Relaxed structures from a DFT study of Sr on Ta's site in Ta2O5 (C2/c)

They can include metastable forms and reference structures, such as a clean host or a free molecule. Learned potentials proposed many of the starting structures, and made any amorphous part.

A periodic cell (O50SrTa19, charge +1), relaxed in HSE06:
70
Lattice="6.4114 -7.3006 0.0282 -7.7548 -2.4335 5.341 -5.068 -7.3006 -5.3974" pbc="T T T"
O 0.896 -14.269 -4.505
Ta -0.928 -13.324 -4.132
Ta -3.653 -10.819 -4.011
O -1.731 -10.076 -3.387
O -1.782 -14.899 -3.31
O -4.23 -9.352 -2.906
O 1.905 -11.725 -2.744
O -0.747 -12.419 -2.559
O -7.179 -9.981 -2.528
O -0.77 -7.525 -2.528
O -3.253 -11.707 -2.121
O 3.149 -9.397 -1.991
O -3.232 -6.914 -1.877
Ta -1.331 -10.829 -1.478
Ta -7.804 -8.501 -1.452
O -6.051 -7.757 -1.41
Ta -1.446 -6.051 -1.372
Ta -4.07 -13.145 -1.335
Ta -4.248 -8.401 -1.297
Ta 2.094 -6.078 -1.28
O -5.949 -12.865 -1.239
Ta 2.109 -10.986 -1.186
O 0.357 -10.127 -1.21
O 0.355 -5.38 -1.223
O -8.761 -11.87 -0.806
O -2.424 -9.362 -0.717
O 3.876 -6.955 -0.687
O -2.639 -14.339 -0.564
O -2.467 -4.501 -0.608
O 1.419 -2.746 -0.257
O -4.918 -10.015 -0.222
O 1.462 -7.538 -0.054
O -4.953 -5.156 -0.119
O -1.517 -11.903 0.008
O -7.832 -14.339 0.126
O -7.805 -9.414 0.125
O -1.485 -2.178 0.121
O -1.418 -7.026 0.208
O -10.205 -10.297 0.543
O -4.008 -12.611 0.683
O -3.948 -7.671 0.671
O 2.466 -5.171 0.707
O -3.936 -2.734 0.793
Sr -11.158 -8.228 1.142
Ta -2.096 -8.562 1.213
O -6.724 -11.649 1.252
Ta -8.509 -10.905 1.259
Ta -4.99 -10.93 1.343
O -6.701 -6.758 1.314
Ta -8.432 -5.993 1.302
Ta -2.126 -3.656 1.291
O -0.335 -9.251 1.401
Ta -4.921 -6.119 1.443
O -0.319 -4.285 1.409
Ta 1.425 -8.524 1.482
O -3.166 -10.064 1.968
O -3.053 -5.234 2.021
O -9.266 -7.413 2.222
O -5.683 -9.492 2.512
O -5.562 -4.592 2.498
O 0.809 -7.054 2.696
O -2.101 -7.621 2.812
O -8.351 -4.898 2.776
O -4.597 -6.985 3.361
O -4.615 -2.072 3.401
Ta -2.979 -10.986 3.93
Ta -2.675 -6.162 3.916
Ta -5.388 -3.729 4.117
O -1.018 -10.177 4.189
O -1.289 -9.033 4.952

A periodic cell (O50SrTa19, net moment 1 μB), relaxed in HSE06:
70
Lattice="6.4114 -7.3006 0.0282 -7.7548 -2.4335 5.341 -5.068 -7.3006 -5.3974" pbc="T T T"
Ta -0.795 -13.445 -4.083
Ta -3.616 -10.836 -4.055
O -5.675 -7.012 -3.951
O -1.734 -10.052 -3.384
O -1.885 -14.892 -3.242
O -4.237 -9.372 -2.883
O 2.002 -11.637 -2.76
O -0.767 -12.379 -2.53
O -7.16 -9.948 -2.537
O -0.753 -7.533 -2.481
O -3.275 -11.696 -2.124
O 3.18 -9.298 -1.933
O -3.258 -6.914 -1.882
Ta -1.318 -10.882 -1.481
Ta -7.81 -8.489 -1.435
Ta -1.5 -6.01 -1.432
Ta -4.086 -13.126 -1.318
Ta -4.269 -8.417 -1.313
O -6.076 -7.765 -1.297
O 0.314 -5.349 -1.274
O -5.954 -12.84 -1.234
Ta 2.137 -10.901 -1.193
O 0.354 -10.122 -1.209
Ta 2.072 -6.018 -1.214
O -8.638 -11.916 -0.758
O -2.44 -9.36 -0.721
O -2.647 -14.331 -0.58
O 3.805 -6.947 -0.591
O -2.448 -4.443 -0.623
O 1.429 -2.682 -0.273
O -4.908 -9.996 -0.168
O -4.92 -5.111 -0.129
O -1.546 -11.903 0.038
O 1.395 -7.492 -0.02
O -7.728 -14.459 0.092
O -7.811 -9.428 0.135
O -1.421 -2.12 0.11
O -1.436 -6.985 0.173
O -10.189 -10.295 0.522
O -4.023 -12.587 0.678
O -3.945 -7.651 0.676
O 2.412 -5.096 0.672
O -3.909 -2.68 0.785
Sr -11.411 -8.324 1.048
Ta -2.081 -8.544 1.122
O -6.707 -11.613 1.322
Ta -8.495 -10.888 1.306
O -6.716 -6.736 1.313
Ta -8.497 -6.044 1.292
Ta -2.114 -3.634 1.289
Ta -4.973 -10.89 1.415
O -0.341 -9.242 1.368
Ta -4.936 -6.108 1.407
O -0.314 -4.253 1.382
Ta 1.419 -8.486 1.503
O -3.127 -10.031 2.001
O -3.022 -5.207 2.021
O -9.369 -7.521 2.113
O -5.543 -4.597 2.476
O -5.657 -9.441 2.56
O -2.054 -7.633 2.773
O 0.737 -7.075 2.75
O -8.508 -5.014 2.778
O -4.576 -6.963 3.362
O -4.607 -2.1 3.406
O -7.249 -3.06 3.788
Ta -2.639 -6.248 3.903
Ta -2.89 -10.884 3.957
Ta -5.195 -3.809 4.113
O -1.333 -9.363 4.496

A periodic cell (O50SrTa19, charge -1), relaxed in HSE06:
70
Lattice="6.4114 -7.3006 0.0282 -7.7548 -2.4335 5.341 -5.068 -7.3006 -5.3974" pbc="T T T"
Ta -0.778 -13.457 -4.104
Ta -3.609 -10.895 -4.004
O -5.709 -7.091 -3.97
O -1.756 -10.101 -3.379
O -1.938 -14.892 -3.28
O -4.256 -9.445 -2.854
O 1.987 -11.711 -2.813
O -7.162 -9.932 -2.617
O -0.785 -7.58 -2.583
O -0.764 -12.406 -2.536
O -3.28 -11.798 -2.109
O 3.173 -9.35 -1.973
O -3.272 -6.977 -1.888
Ta -1.329 -10.916 -1.462
Ta -1.52 -6.099 -1.49
Ta -7.856 -8.477 -1.447
O -4.968 -14.91 -1.332
O -6.054 -12.562 -1.34
Ta 2.174 -10.943 -1.267
Ta -4.274 -8.481 -1.279
O -6.077 -7.832 -1.302
O 0.315 -5.407 -1.304
O 0.365 -10.184 -1.219
Ta 2.072 -6.005 -1.181
Ta -4.247 -13.06 -1.128
O -8.808 -11.943 -0.765
O -2.429 -9.394 -0.706
O -2.455 -4.517 -0.665
O -2.515 -14.259 -0.609
O 3.922 -6.965 -0.648
O 1.412 -2.776 -0.232
O -4.882 -10.04 -0.125
O -4.928 -5.144 -0.149
O 1.45 -7.519 -0.007
O -7.689 -14.437 0.102
O -1.54 -11.902 0.08
O -7.833 -9.471 0.086
O -1.419 -7.039 0.128
O -1.45 -2.21 0.088
O -10.218 -10.319 0.497
O -4.053 -12.615 0.726
O -3.944 -7.673 0.674
O 2.425 -5.155 0.666
O -3.929 -2.763 0.73
Sr -11.476 -8.409 0.969
Ta -8.53 -10.969 1.195
Ta -2.084 -8.534 1.19
O -6.714 -11.648 1.3
O -6.68 -6.783 1.34
Ta -8.429 -6.107 1.275
Ta -2.065 -3.67 1.268
O -0.323 -9.237 1.404
Ta -4.888 -6.087 1.406
O -0.3 -4.349 1.38
Ta -5.005 -10.87 1.51
Ta 1.484 -8.621 1.458
O -3.116 -10.056 2.021
O -3.067 -5.214 1.991
O -9.376 -7.546 2.074
O -5.571 -4.617 2.493
O -5.68 -9.446 2.575
O -2.149 -7.553 2.748
O 0.642 -7.134 2.8
O -8.469 -5.029 2.761
O -4.579 -2.139 3.35
O -4.6 -6.975 3.383
Ta -2.753 -10.893 3.954
Ta -2.717 -6.135 3.957
O -0.955 -10.231 4.106
Ta -5.602 -3.682 4.093

A periodic cell (O50SrTa19, charge -2, net moment 1 μB), relaxed in HSE06:
70
Lattice="6.4114 -7.3006 0.0282 -7.7548 -2.4335 5.341 -5.068 -7.3006 -5.3974" pbc="T T T"
Ta -0.814 -13.427 -4.123
O -5.771 -7.12 -4.052
Sr -3.734 -6.09 -4.133
Ta -3.619 -10.93 -3.983
O -1.751 -10.098 -3.402
O -1.907 -14.912 -3.308
O -4.251 -9.429 -2.857
O 1.975 -11.631 -2.816
O -7.173 -9.942 -2.613
O -0.8 -7.572 -2.585
O -0.746 -12.426 -2.534
O -3.257 -11.78 -2.094
O 3.161 -9.34 -1.974
O -3.27 -6.978 -1.839
Ta -1.384 -10.944 -1.465
Ta -7.863 -8.476 -1.453
Ta -1.502 -6.079 -1.456
O -6.09 -12.529 -1.407
Ta -4.317 -13.225 -1.252
Ta -4.285 -8.498 -1.264
O -6.074 -7.83 -1.319
O 0.318 -5.413 -1.308
Ta 2.127 -10.904 -1.242
O 0.323 -10.183 -1.236
Ta 2.087 -6.034 -1.243
O -5.1 -14.899 -0.871
O -8.811 -11.915 -0.792
O -2.44 -9.395 -0.694
O 3.911 -6.951 -0.689
O -2.47 -4.515 -0.672
O -2.477 -14.256 -0.645
O -4.942 -5.137 -0.157
O 1.44 -2.762 -0.198
O -4.903 -10.025 -0.126
O 1.455 -7.568 -0.098
O -7.776 -14.385 0.106
O -1.499 -11.887 0.1
O -7.825 -9.47 0.079
O -1.419 -7.036 0.145
O -1.462 -2.21 0.077
O -10.203 -10.314 0.491
O -4.023 -12.595 0.66
O -3.955 -7.666 0.689
O 2.391 -5.19 0.652
O -3.938 -2.743 0.74
Ta -8.528 -10.969 1.198
Ta -2.097 -8.536 1.205
Ta -8.491 -6.097 1.248
O -6.714 -11.653 1.273
O -6.717 -6.765 1.324
Ta -2.111 -3.659 1.263
O -0.336 -9.221 1.409
Ta -4.932 -6.087 1.401
O -0.327 -4.318 1.356
Ta -4.982 -10.944 1.461
Ta 1.451 -8.537 1.452
O -3.124 -10.061 2.002
O -3.088 -5.22 1.978
O -9.382 -7.549 2.088
O -5.673 -9.472 2.537
O -5.58 -4.614 2.495
O 0.753 -6.965 2.554
O -8.506 -5.035 2.746
O -2.144 -7.567 2.77
O -4.619 -6.976 3.35
O -4.607 -2.101 3.355
Ta -2.719 -6.112 3.942
Ta -2.763 -10.895 3.95
O -0.965 -10.259 4.075
Ta -5.601 -3.667 4.091

A periodic cell (O50SrTa19, charge -3), relaxed in HSE06:
70
Lattice="6.4114 -7.3006 0.0282 -7.7548 -2.4335 5.341 -5.068 -7.3006 -5.3974" pbc="T T T"
Ta -0.827 -13.419 -4.134
O -5.802 -7.142 -4.093
Ta -3.626 -10.966 -3.951
Sr -3.76 -6.164 -3.998
O -1.743 -10.092 -3.408
O -1.877 -14.933 -3.31
O -4.237 -9.404 -2.853
O 1.991 -11.615 -2.787
O -7.17 -9.959 -2.594
O -0.809 -7.562 -2.578
O -0.732 -12.443 -2.535
O -3.242 -11.756 -2.077
O 3.155 -9.329 -1.968
O -3.255 -6.987 -1.763
Ta -1.436 -10.984 -1.464
Ta -7.85 -8.485 -1.457
O -6.101 -12.569 -1.429
Ta -1.497 -6.064 -1.423
Ta -4.368 -13.425 -1.287
O 0.291 -10.181 -1.259
O -6.064 -7.827 -1.322
Ta 2.091 -6.065 -1.27
O 0.324 -5.416 -1.3
Ta 2.083 -10.868 -1.215
Ta -4.281 -8.52 -1.24
O -8.803 -11.896 -0.793
O -2.451 -14.261 -0.662
O -2.443 -9.399 -0.67
O 3.914 -6.945 -0.704
O -2.472 -4.513 -0.665
O -5.077 -14.887 -0.629
O 1.475 -7.614 -0.172
O 1.46 -2.741 -0.152
O -4.918 -10.026 -0.127
O -4.945 -5.123 -0.139
O -7.815 -14.368 0.11
O -1.454 -11.888 0.12
O -7.814 -9.471 0.082
O -1.463 -2.206 0.077
O -1.404 -7.034 0.17
O -10.183 -10.296 0.491
O 2.382 -5.199 0.638
O -3.971 -12.548 0.658
O -3.958 -7.667 0.716
O -3.932 -2.728 0.751
Ta -8.523 -10.972 1.213
Ta -2.095 -8.538 1.22
Ta -8.534 -6.092 1.241
O -6.708 -11.658 1.273
O -6.738 -6.76 1.316
O -0.346 -4.29 1.347
Ta -2.149 -3.651 1.263
Ta -4.959 -10.99 1.438
O -0.334 -9.226 1.41
Ta -4.958 -6.095 1.411
Ta 1.425 -8.456 1.462
O -3.12 -10.064 2.003
O -3.097 -5.223 1.979
O -9.383 -7.551 2.106
O 0.799 -6.88 2.391
O -5.657 -9.468 2.504
O -5.582 -4.625 2.52
O -2.133 -7.582 2.791
O -8.511 -5.041 2.751
O -4.625 -6.979 3.343
O -4.621 -2.084 3.354
Ta -2.731 -6.104 3.941
Ta -2.764 -10.899 3.952
O -0.967 -10.259 4.068
Ta -5.601 -3.656 4.107

A periodic cell (O50SrTa19, charge -2, net moment 1 μB), relaxed in HSE06:
70
Lattice="6.4114 -7.3006 0.0282 -7.7548 -2.4335 5.341 -5.068 -7.3006 -5.3974" pbc="T T T"
Ta -0.832 -13.432 -4.12
O -5.802 -7.136 -4.083
Ta -3.612 -10.919 -3.994
Sr -3.751 -6.192 -3.967
O -1.744 -10.093 -3.405
O -1.881 -14.939 -3.305
O -4.231 -9.393 -2.857
O 1.989 -11.613 -2.802
O -7.192 -9.978 -2.571
O -0.813 -7.565 -2.578
O -0.758 -12.429 -2.532
O -3.258 -11.732 -2.063
O 3.168 -9.331 -1.966
O -3.256 -6.987 -1.747
Ta -1.376 -10.94 -1.453
Ta -7.841 -8.502 -1.465
Ta -4.242 -13.28 -1.378
O -6.054 -12.693 -1.366
Ta -1.484 -6.077 -1.417
O -6.072 -7.821 -1.321
Ta 2.088 -6.065 -1.266
O 0.326 -5.407 -1.294
Ta 2.127 -10.888 -1.227
O 0.329 -10.164 -1.238
Ta -4.279 -8.522 -1.233
O -8.793 -11.894 -0.797
O -2.573 -14.299 -0.669
O -2.436 -9.4 -0.671
O 3.908 -6.942 -0.69
O -2.462 -4.51 -0.655
O -5.152 -14.857 -0.642
O 1.47 -7.602 -0.158
O -4.939 -5.128 -0.153
O 1.442 -2.745 -0.195
O -4.919 -10.033 -0.131
O -7.813 -14.38 0.115
O -1.464 -11.912 0.087
O -7.822 -9.458 0.09
O -1.463 -2.205 0.089
O -1.402 -7.031 0.181
O -10.191 -10.307 0.48
O -3.964 -12.539 0.656
O -3.959 -7.674 0.721
O 2.383 -5.183 0.653
O -3.932 -2.732 0.756
Ta -8.523 -10.965 1.205
Ta -2.101 -8.539 1.229
O -6.713 -11.654 1.273
O -6.747 -6.753 1.297
Ta -8.551 -6.083 1.264
Ta -2.133 -3.667 1.266
Ta -4.961 -10.989 1.442
O -0.332 -9.224 1.41
Ta 1.433 -8.492 1.445
Ta -4.967 -6.097 1.396
O -0.331 -4.286 1.387
O -3.119 -10.065 2.011
O -3.085 -5.228 1.977
O -9.389 -7.548 2.117
O 0.82 -6.876 2.416
O -5.658 -9.467 2.512
O -5.573 -4.622 2.507
O -2.127 -7.593 2.803
O -8.5 -5.036 2.763
O -4.617 -6.973 3.351
O -4.65 -2.067 3.358
Ta -2.767 -6.133 3.945
Ta -2.767 -10.888 3.968
O -0.966 -10.247 4.07
Ta -5.603 -3.64 4.086

A periodic cell (O50SrTa19, charge +3), relaxed in DD-RSH-CAM:
70
Lattice="6.4114 -7.3006 0.0282 -7.7548 -2.4335 5.341 -5.068 -7.3006 -5.3974" pbc="T T T"
Ta -0.799 -13.538 -4.083
Ta -3.497 -10.83 -4.096
O -5.641 -6.981 -4.016
O -1.708 -10.099 -3.406
O -1.907 -14.899 -3.246
O -4.176 -9.377 -2.919
O -0.753 -12.423 -2.56
O -7.171 -9.92 -2.608
O -1.054 -7.492 -2.637
O -3.219 -11.746 -2.142
O 3.142 -9.46 -2.064
O -3.569 -6.648 -1.761
O -5.956 -12.387 -1.58
O -4.55 -5.678 -1.646
Ta -1.282 -10.944 -1.525
Ta -1.357 -5.98 -1.465
O 0.515 -10.352 -1.365
Ta -7.866 -8.495 -1.446
Ta -4.197 -13.01 -1.285
O -6.096 -7.876 -1.316
O 0.392 -5.408 -1.299
Ta -4.371 -8.675 -1.236
Ta 2.151 -6.141 -1.137
Ta 2.31 -10.697 -0.912
O -8.749 -11.956 -0.826
O -2.449 -9.39 -0.765
O 3.981 -6.942 -0.661
O -2.653 -14.317 -0.595
O -2.439 -4.466 -0.626
O -6.447 -14.512 -0.377
O 1.445 -2.827 -0.367
O -4.826 -5.272 -0.326
O -4.945 -10.123 -0.199
O -1.545 -11.903 0.013
O 1.484 -7.532 0.013
O -1.484 -7.043 0.044
O -1.49 -2.182 0.04
O -7.841 -9.452 0.109
O -7.729 -14.284 0.195
O -10.214 -10.389 0.402
O -4.077 -12.605 0.641
O -3.998 -7.722 0.602
O 2.517 -5.118 0.619
O -3.989 -2.71 0.734
Sr -11.322 -8.465 0.974
Ta -2.126 -8.558 1.106
Ta -8.54 -10.933 1.16
Ta -8.479 -6.061 1.226
O -6.729 -11.637 1.315
O -0.356 -9.219 1.321
O -6.699 -6.745 1.29
O -0.197 -4.271 1.334
Ta -1.94 -3.645 1.295
Ta -5.013 -10.936 1.5
Ta -4.908 -6.274 1.578
Ta 1.297 -8.393 1.663
O -3.141 -10.058 2.011
O -2.989 -5.205 1.97
O -9.447 -7.419 2.146
O -5.479 -4.594 2.3
O -5.657 -9.5 2.586
O -2.19 -7.541 2.639
O -8.457 -4.979 2.705
O 0.636 -7.058 2.809
O -4.615 -7.006 3.293
O -4.614 -2.118 3.33
Ta -2.51 -6.059 3.811
Ta -2.606 -10.858 3.91
Ta -5.494 -3.79 3.998
O -7.268 -2.953 4.029

A periodic cell (O50SrTa19, charge +2, net moment 1 μB), relaxed in DD-RSH-CAM:
70
Lattice="6.4114 -7.3006 0.0282 -7.7548 -2.4335 5.341 -5.068 -7.3006 -5.3974" pbc="T T T"
Ta -0.795 -13.546 -4.083
Ta -3.509 -10.836 -4.066
O -5.625 -6.966 -4.079
O -1.713 -10.099 -3.382
O -1.89 -14.914 -3.241
O -4.198 -9.406 -2.881
O -0.749 -12.442 -2.55
O -7.171 -9.918 -2.596
O -0.948 -7.499 -2.608
O -3.223 -11.76 -2.131
O 3.122 -9.538 -2.065
O -4.297 -5.637 -2.123
O -3.476 -6.612 -1.887
O -5.993 -12.409 -1.592
Ta -1.28 -10.955 -1.524
Ta -1.307 -5.973 -1.467
O 0.494 -10.332 -1.396
Ta -7.873 -8.498 -1.435
Ta -4.243 -13.014 -1.306
O -6.097 -7.868 -1.309
O 0.434 -5.368 -1.302
Ta -4.405 -8.733 -1.182
Ta 2.214 -6.049 -1.187
Ta 2.247 -10.847 -0.875
O -8.76 -11.934 -0.789
O -2.455 -9.41 -0.763
O 3.978 -6.952 -0.666
O -2.661 -14.33 -0.592
O -2.41 -4.489 -0.596
O -6.524 -14.505 -0.412
O 1.419 -2.786 -0.299
O -4.952 -10.169 -0.17
O -1.557 -11.906 0.021
O 1.496 -7.463 0.036
O -1.48 -7.057 0.015
O -4.94 -5.079 -0.016
O -7.837 -9.464 0.115
O -1.466 -2.184 0.056
O -7.777 -14.278 0.205
O -10.219 -10.377 0.486
O -4.1 -12.649 0.632
O -3.985 -7.7 0.557
O 2.532 -5.105 0.633
O -3.968 -2.69 0.713
Sr -11.305 -8.396 0.82
Ta -2.122 -8.567 1.1
Ta -8.532 -10.939 1.185
Ta -8.495 -6.071 1.218
O -6.728 -11.668 1.316
O -0.347 -9.216 1.299
O -6.738 -6.773 1.285
O -0.206 -4.292 1.347
Ta -1.942 -3.644 1.301
Ta -4.956 -6.179 1.448
Ta -5.018 -11.001 1.579
Ta 1.325 -8.389 1.603
O -3.145 -10.062 2.016
O -3.008 -5.176 1.99
O -9.429 -7.453 2.135
O -5.551 -4.67 2.477
O -5.655 -9.521 2.604
O -2.165 -7.526 2.601
O -8.472 -4.988 2.708
O 0.652 -7.073 2.807
O -4.552 -7 3.308
O -4.619 -2.11 3.358
Ta -2.592 -6.067 3.792
Ta -2.613 -10.875 3.919
O -7.288 -2.927 4.048
Ta -5.503 -3.747 4.057

A periodic cell (O50SrTa19, charge +1), relaxed in DD-RSH-CAM:
70
Lattice="6.4114 -7.3006 0.0282 -7.7548 -2.4335 5.341 -5.068 -7.3006 -5.3974" pbc="T T T"
O 0.881 -14.268 -4.526
Ta -0.942 -13.317 -4.145
Ta -3.652 -10.812 -3.999
O -1.73 -10.064 -3.378
O -1.779 -14.887 -3.301
O -4.214 -9.359 -2.886
O 1.929 -11.732 -2.722
O -0.753 -12.406 -2.584
O -0.788 -7.508 -2.554
O -7.19 -9.97 -2.546
O -3.256 -11.72 -2.131
O 3.155 -9.397 -1.993
O -3.231 -6.929 -1.864
Ta -1.338 -10.838 -1.483
Ta -7.807 -8.508 -1.46
O -6.048 -7.791 -1.4
Ta -1.454 -6.053 -1.378
Ta -4.062 -13.151 -1.331
Ta -4.244 -8.412 -1.282
Ta 2.097 -6.081 -1.279
O -5.943 -12.898 -1.236
Ta 2.115 -10.983 -1.177
O 0.351 -10.16 -1.21
O 0.352 -5.413 -1.23
O -8.761 -11.882 -0.804
O -2.42 -9.372 -0.704
O 3.87 -6.957 -0.685
O -2.642 -14.344 -0.558
O -2.466 -4.506 -0.603
O -4.902 -10.01 -0.203
O 1.438 -2.736 -0.236
O -4.933 -5.142 -0.101
O -1.536 -11.92 -0.013
O 1.476 -7.529 -0.04
O -7.846 -14.35 0.104
O -7.812 -9.427 0.104
O -1.5 -2.18 0.107
O -1.428 -7.031 0.192
O -10.189 -10.297 0.527
O -4.005 -12.595 0.675
O -3.946 -7.664 0.669
O 2.463 -5.164 0.699
O -3.937 -2.723 0.786
Ta -2.097 -8.552 1.209
Sr -11.172 -8.264 1.169
O -6.717 -11.623 1.252
Ta -8.506 -10.904 1.253
O -6.701 -6.725 1.316
Ta -8.441 -5.992 1.301
Ta -2.134 -3.646 1.282
Ta -4.979 -10.925 1.354
O -0.332 -9.215 1.401
Ta -4.918 -6.113 1.447
O -0.324 -4.248 1.401
Ta 1.432 -8.513 1.487
O -3.164 -10.048 1.979
O -3.051 -5.223 2.029
O -9.277 -7.403 2.223
O -5.673 -9.5 2.526
O -5.552 -4.604 2.515
O 0.827 -7.056 2.705
O -2.111 -7.609 2.798
O -8.371 -4.885 2.758
O -4.599 -6.993 3.35
O -4.613 -2.084 3.391
Ta -2.98 -10.979 3.929
Ta -2.674 -6.164 3.908
Ta -5.381 -3.734 4.121
O -1.023 -10.187 4.212
O -1.297 -9.049 4.955

A periodic cell (O50SrTa19, net moment 1 μB), relaxed in DD-RSH-CAM:
70
Lattice="6.4114 -7.3006 0.0282 -7.7548 -2.4335 5.341 -5.068 -7.3006 -5.3974" pbc="T T T"
Ta -0.806 -13.44 -4.09
Ta -3.615 -10.83 -4.05
O -5.698 -6.987 -3.936
O -1.736 -10.04 -3.378
O -1.888 -14.888 -3.234
O -4.223 -9.376 -2.867
O 2.02 -11.633 -2.744
O -7.172 -9.939 -2.554
O -0.786 -12.365 -2.547
O -0.769 -7.519 -2.505
O -3.282 -11.707 -2.132
O 3.183 -9.304 -1.939
O -3.254 -6.924 -1.875
Ta -1.327 -10.888 -1.487
Ta -7.809 -8.492 -1.442
Ta -1.502 -6.012 -1.432
Ta -4.076 -13.134 -1.313
Ta -4.262 -8.429 -1.302
O -6.072 -7.798 -1.292
O 0.314 -5.385 -1.277
O -5.948 -12.88 -1.226
Ta 2.133 -10.906 -1.181
O 0.349 -10.151 -1.205
Ta 2.077 -6.022 -1.208
O -8.641 -11.924 -0.761
O -2.439 -9.364 -0.709
O -2.645 -14.335 -0.574
O 3.811 -6.952 -0.589
O -2.449 -4.45 -0.617
O 1.445 -2.67 -0.257
O -4.895 -9.988 -0.152
O -4.905 -5.106 -0.113
O -1.561 -11.912 0.018
O 1.416 -7.488 -0.008
O -7.757 -14.46 0.076
O -7.82 -9.44 0.115
O -1.436 -2.121 0.094
O -1.446 -6.993 0.159
O -10.175 -10.295 0.507
O -4.017 -12.572 0.672
O -3.943 -7.642 0.671
O 2.4 -5.086 0.662
O -3.907 -2.674 0.779
Ta -2.084 -8.536 1.121
Sr -11.415 -8.357 1.089
O -6.703 -11.585 1.323
Ta -8.494 -10.886 1.299
O -6.718 -6.706 1.309
Ta -8.504 -6.036 1.288
Ta -2.119 -3.628 1.28
Ta -4.965 -10.884 1.418
O -0.339 -9.209 1.375
Ta -4.936 -6.11 1.415
O -0.317 -4.216 1.375
Ta 1.425 -8.48 1.508
O -3.127 -10.019 2.007
O -3.019 -5.197 2.028
O -9.369 -7.502 2.126
O -5.529 -4.608 2.487
O -5.643 -9.452 2.576
O -2.071 -7.625 2.763
O 0.754 -7.079 2.757
O -8.514 -4.997 2.76
O -4.581 -6.972 3.35
O -4.604 -2.112 3.393
O -7.254 -3.083 3.811
Ta -2.904 -10.891 3.946
Ta -2.641 -6.249 3.898
Ta -5.189 -3.815 4.111
O -1.304 -9.367 4.465

A periodic cell (O50SrTa19, charge -1), relaxed in DD-RSH-CAM:
70
Lattice="6.4114 -7.3006 0.0282 -7.7548 -2.4335 5.341 -5.068 -7.3006 -5.3974" pbc="T T T"
Ta -0.789 -13.452 -4.113
Ta -3.606 -10.89 -3.995
O -5.722 -7.064 -3.979
O -1.759 -10.089 -3.375
O -1.939 -14.885 -3.271
O 2.004 -11.721 -2.793
O -4.241 -9.448 -2.837
O -0.782 -12.395 -2.558
O -7.176 -9.925 -2.635
O -0.81 -7.565 -2.609
O -3.289 -11.808 -2.116
O 3.173 -9.358 -1.981
O -3.27 -6.987 -1.879
Ta -1.334 -10.92 -1.47
Ta -7.857 -8.483 -1.454
Ta -1.524 -6.103 -1.493
O -4.951 -14.917 -1.318
O -6.052 -12.597 -1.331
Ta 2.178 -10.947 -1.26
Ta -4.271 -8.493 -1.265
O -6.074 -7.866 -1.305
O 0.316 -5.444 -1.304
O 0.364 -10.218 -1.225
Ta 2.075 -6.011 -1.175
Ta -4.244 -13.069 -1.124
O -8.803 -11.951 -0.76
O -2.428 -9.4 -0.695
O -2.458 -4.524 -0.663
O -2.509 -14.269 -0.597
O 3.921 -6.971 -0.642
O 1.427 -2.764 -0.212
O -4.868 -10.035 -0.108
O -4.912 -5.135 -0.132
O 1.466 -7.511 0.009
O -7.715 -14.439 0.087
O -1.552 -11.909 0.06
O -7.84 -9.482 0.066
O -1.427 -7.043 0.116
O -1.466 -2.214 0.072
O -10.21 -10.312 0.48
O -4.049 -12.605 0.718
O -3.941 -7.664 0.671
O 2.42 -5.146 0.658
O -3.934 -2.754 0.722
Sr -11.473 -8.42 0.992
Ta -8.532 -10.967 1.184
Ta -2.083 -8.526 1.185
O -6.714 -11.618 1.305
O -6.677 -6.75 1.338
Ta -8.431 -6.103 1.269
Ta -2.071 -3.663 1.259
O -0.322 -9.207 1.398
Ta -4.884 -6.08 1.412
O -0.304 -4.311 1.378
Ta -5.001 -10.867 1.519
Ta 1.489 -8.615 1.466
O -3.118 -10.037 2.032
O -3.067 -5.205 1.993
O -9.371 -7.531 2.087
O -5.556 -4.627 2.51
O -5.668 -9.453 2.587
O -2.145 -7.542 2.735
O -8.481 -5.013 2.74
O 0.653 -7.154 2.832
O -4.58 -2.148 3.342
O -4.599 -6.986 3.375
Ta -2.756 -10.896 3.945
Ta -2.723 -6.141 3.949
Ta -5.601 -3.685 4.096
O -7.366 -2.957 4.072

A periodic cell (O50SrTa19, charge -2, net moment 1 μB), relaxed in DD-RSH-CAM:
70
Lattice="6.4114 -7.3006 0.0282 -7.7548 -2.4335 5.341 -5.068 -7.3006 -5.3974" pbc="T T T"
Ta -0.822 -13.43 -4.136
Ta -3.621 -10.913 -3.995
O -5.78 -7.087 -4.043
Sr -3.723 -6.138 -4.046
O -1.755 -10.082 -3.398
O -1.892 -14.914 -3.304
O 1.982 -11.662 -2.77
O -4.23 -9.42 -2.847
O -0.781 -12.404 -2.565
O -7.185 -9.944 -2.618
O -0.834 -7.551 -2.616
O -3.276 -11.771 -2.095
O 3.166 -9.351 -1.991
O -3.261 -6.99 -1.804
Ta -1.378 -10.937 -1.475
Ta -7.857 -8.479 -1.459
O -6.079 -12.601 -1.401
Ta -1.502 -6.078 -1.449
Ta -4.296 -13.223 -1.313
O -6.068 -7.861 -1.316
O 0.324 -5.45 -1.314
Ta 2.131 -10.9 -1.226
O 0.325 -10.196 -1.245
Ta -4.276 -8.514 -1.248
Ta 2.093 -6.052 -1.25
O -5.098 -14.937 -0.755
O -8.803 -11.921 -0.788
O -2.471 -14.267 -0.652
O -2.438 -9.397 -0.683
O 3.913 -6.956 -0.685
O -2.47 -4.519 -0.664
O 1.445 -2.74 -0.191
O -4.888 -10.033 -0.119
O 1.478 -7.559 -0.093
O -4.934 -5.113 -0.131
O -7.804 -14.391 0.086
O -1.518 -11.892 0.067
O -7.83 -9.48 0.062
O -1.419 -7.038 0.141
O -1.479 -2.209 0.058
O -10.194 -10.312 0.471
O -4.027 -12.606 0.634
O 2.384 -5.169 0.637
O -3.957 -7.66 0.689
O -3.94 -2.724 0.743
Ta -8.531 -10.964 1.187
Ta -2.097 -8.531 1.203
Ta -8.511 -6.096 1.228
O -6.714 -11.633 1.28
O -6.725 -6.728 1.309
Ta -2.124 -3.645 1.259
O -0.335 -9.197 1.395
Ta -4.936 -6.084 1.404
O -0.33 -4.276 1.358
Ta -4.976 -10.961 1.456
Ta 1.446 -8.505 1.466
O -3.126 -10.047 2.009
O -3.09 -5.208 1.975
O -9.377 -7.528 2.108
O -5.657 -9.49 2.54
O -5.565 -4.629 2.519
O 0.782 -6.988 2.578
O -8.517 -5.014 2.711
O -2.137 -7.557 2.757
O -4.616 -6.989 3.34
O -4.614 -2.099 3.35
Ta -2.765 -10.902 3.933
Ta -2.738 -6.123 3.933
O -0.968 -10.275 4.064
Ta -5.604 -3.652 4.09
